Relaxed structures: Pm-3m PrCd(110) on Fm-3m PtIn2(110)

4 cells of PrCd(110) on 3 of PtIn2(110), with [001] along [1-1-2]; the film is strained by +1.6% and +1.6% in the plane and −1.5% along its normal. The learned potential PET-MAD placed the film on the substrate, for up to three pairs of terminations. DFT then relaxed up to 6 Å on each side of the interface, with the rest of the substrate held and the rest of the film rigid, and the same atoms of each slab alone.

The interface (20 Cd, 36 In, 20 Pr and 18 Pt atoms), relaxed in r2SCAN+rVV10:
94
Lattice="4.5161 6.3868 0 -9.0322 6.3868 0 0 0 38.4" pbc="T T F"
In -0.002 1.643 6.79
In -4.518 4.732 6.792
In -0.002 4.732 6.792
In -4.518 8.03 6.79
In -0.002 8.03 6.79
In -4.518 11.118 6.792
Pt -2.26 3.189 6.904
Pt 2.256 3.189 6.904
Pt -2.26 9.576 6.904
Pt -4.517 6.383 9.032
Pt -0.001 6.383 9.032
Pt -4.517 12.77 9.032
In -6.773 4.801 9.074
In -2.257 4.801 9.074
In 2.259 4.801 9.074
In -6.776 7.969 9.079
In -2.26 7.969 9.079
In 2.257 7.969 9.079
In 0 1.597 11.307
Pt -2.258 3.193 11.307
Pt 2.258 3.193 11.307
In -4.516 4.79 11.307
In 0 4.79 11.307
In -4.516 7.983 11.307
In 0 7.983 11.307
Pt -2.258 9.58 11.307
In -4.516 11.177 11.307
In -6.758 4.799 13.547
Pt 4.515 6.386 13.524
In 2.241 7.975 13.548
In -2.256 4.805 13.552
In 2.231 4.801 13.552
Pt -4.508 6.387 13.562
Pt -0.01 6.387 13.561
In -6.75 7.972 13.552
In -2.262 7.969 13.551
In -0.017 1.712 15.659
In -4.506 11.056 15.658
Pt -2.273 3.232 15.792
Pt 2.254 3.192 15.839
In -4.54 4.786 15.828
In 0.021 7.992 15.824
Pt -2.246 9.543 15.79
In 0.028 4.874 15.869
In -4.549 7.899 15.869
Pt 4.512 6.38 17.72
In -2.092 4.742 18.022
In -6.771 7.912 18.043
In -2.435 8.034 18.021
In -2.125 1.623 18.091
In 2.242 4.848 18.053
In -2.392 11.144 18.092
Pt -4.478 6.183 18.198
Pt -0.049 6.597 18.188
Pr 0.002 9.56 19.777
Pr 4.484 6.38 20.513
Cd -1.209 3.227 20.646
Cd 1.066 6.303 20.701
Cd -5.652 6.369 20.707
Pr -2.296 6.386 20.705
Cd -3.297 9.562 20.652
Pr -6.762 9.553 20.836
Cd -3.609 4.531 23.087
Cd -0.98 8.228 23.092
Pr 2.274 7.96 23.269
Pr -2.351 11.185 23.287
Cd 1.119 1.6 23.392
Pr -0.14 4.846 23.375
Cd 3.31 4.785 23.396
Pr -4.447 7.906 23.372
Cd -1.159 3.182 25.999
Pr 2.228 3.182 25.999
Cd -5.675 6.375 25.999
Pr -2.288 6.375 25.999
Cd 1.099 6.375 25.999
Pr 4.486 6.375 25.999
Cd -3.417 9.569 25.999
Pr -0.03 9.569 25.999
Pr -0.032 4.768 28.673
Pr -4.548 7.961 28.673
Pr 2.226 7.961 28.673
Pr -2.29 11.155 28.673
Cd 1.103 1.586 28.883
Cd -3.413 4.78 28.883
Cd 3.361 4.78 28.883
Cd -1.155 7.973 28.883
Cd -1.145 3.171 31.341
Cd -5.661 6.365 31.341
Cd 1.113 6.365 31.341
Cd -3.403 9.558 31.341
Pr 2.241 3.171 31.523
Pr -2.275 6.365 31.523
Pr 4.499 6.365 31.523
Pr -0.017 9.558 31.523

The strained slab of Pm-3m PrCd(110) alone (20 Cd and 20 Pr atoms), relaxed in r2SCAN+rVV10:
40
Lattice="4.5161 6.3868 0 -9.0322 6.3868 0 0 0 25.6" pbc="T T F"
Cd -1.137 3.168 7.447
Cd -5.653 6.361 7.447
Cd 1.121 6.361 7.447
Cd -3.395 9.555 7.447
Pr -2.266 6.361 7.519
Pr -6.782 9.555 7.519
Pr -0.007 9.555 7.519
Pr -4.524 12.748 7.519
Cd -3.394 4.764 10.108
Pr -0.007 4.765 10.08
Cd -7.91 7.958 10.108
Pr -4.524 7.958 10.08
Cd -1.136 7.958 10.108
Pr 2.251 7.958 10.08
Cd -5.652 11.151 10.108
Pr -2.266 11.151 10.08
Cd -1.141 3.172 12.798
Cd -5.657 6.365 12.798
Pr -2.27 6.365 12.798
Cd 1.117 6.365 12.798
Pr -6.786 9.559 12.798
Cd -3.399 9.559 12.798
Pr -0.012 9.559 12.798
Pr -4.528 12.752 12.798
Pr -0.014 4.758 15.472
Pr -4.53 7.952 15.472
Pr 2.244 7.952 15.472
Pr -2.272 11.145 15.472
Cd -3.395 4.77 15.682
Cd -7.911 7.963 15.682
Cd -1.137 7.963 15.682
Cd -5.653 11.157 15.682
Cd -1.127 3.162 18.14
Cd -5.643 6.355 18.14
Cd 1.132 6.355 18.14
Cd -3.385 9.548 18.14
Pr -2.257 6.355 18.322
Pr -6.773 9.548 18.322
Pr 0.001 9.548 18.322
Pr -4.515 12.742 18.322
